Relaxed crystal structures

CdIn2Te3Se (P1), relaxed in r2SCAN+rVV10:
{"group": "P1", "cell": {"a": 6.198, "b": 6.219, "c": 7.492, "alpha": 114.34, "beta": 113.66, "gamma": 90.66}, "sites": [["Cd", "1a", 0, 0, 0], ["In", "1a", 0.2455, 0.7231, 0.4864], ["In", "1a", 0.4822, 0.4809, 0.9986], ["Te", "1a", 0.0748, 0.57, 0.7178], ["Te", "1a", 0.6249, 0.1272, 0.7162], ["Te", "1a", 0.854, 0.8939, 0.2732], ["Se", "1a", 0.3898, 0.3591, 0.2603]]}

In4Te4SeS (P1), relaxed in r2SCAN+rVV10:
{"group": "P1", "cell": {"a": 7.354, "b": 7.392, "c": 7.526, "alpha": 99.38, "beta": 99.98, "gamma": 119.7}, "sites": [["In", "1a", 0.7588, 0.2412, 0], ["In", "1a", 0.2403, 0.7566, 0.4971], ["In", "1a", 0.4597, 0.6364, 0.0098], ["In", "1a", 0.6442, 0.4594, 0.5088], ["Te", "1a", 0.4272, 0.2743, 0.1152], ["Te", "1a", 0.282, 0.4299, 0.6151], ["Te", "1a", 0.1186, 0.6747, 0.1022], ["Te", "1a", 0.6765, 0.1173, 0.6064], ["Se", "1a", 0.83, 0.9898, 0.1516], ["S", "1a", 0.9874, 0.8088, 0.6331]]}

In4Te4SeS (P3m1), relaxed in r2SCAN+rVV10:
{"group": "P3m1", "cell": {"a": 4.246, "c": 20.353}, "sites": [["Te", "1a", 0, 0, 0], ["In", "1b", "1/3", "2/3", 0.0742], ["Se", "1c", "2/3", "1/3", 0.1511], ["In", "1c", "2/3", "1/3", 0.2759], ["Te", "1b", "1/3", "2/3", 0.3434], ["Te", "1c", "2/3", "1/3", 0.5054], ["In", "1b", "1/3", "2/3", 0.5792], ["S", "1a", 0, 0, 0.6509], ["In", "1a", 0, 0, 0.7699], ["Te", "1b", "1/3", "2/3", 0.8372]]}

In4Te4SeS (Pc), relaxed in r2SCAN+rVV10:
{"group": "Pc", "cell": {"a": 7.403, "b": 12.736, "c": 7.528, "beta": 109.59}, "sites": [["In", "2a", 0, 0.2394, 0], ["In", "2a", 0.5017, 0.7436, 0.0007], ["In", "2a", 0.0473, 0.5903, 0.0105], ["In", "2a", 0.5554, 0.0904, 0.0117], ["Te", "2a", 0.3563, 0.9265, 0.1182], ["Te", "2a", 0.8524, 0.4231, 0.1156], ["Te", "2a", 0.3976, 0.2774, 0.1065], ["Te", "2a", 0.8995, 0.7808, 0.1054], ["Se", "2a", 0.4098, 0.5811, 0.1478], ["S", "2a", 0.9017, 0.0874, 0.1398]]}
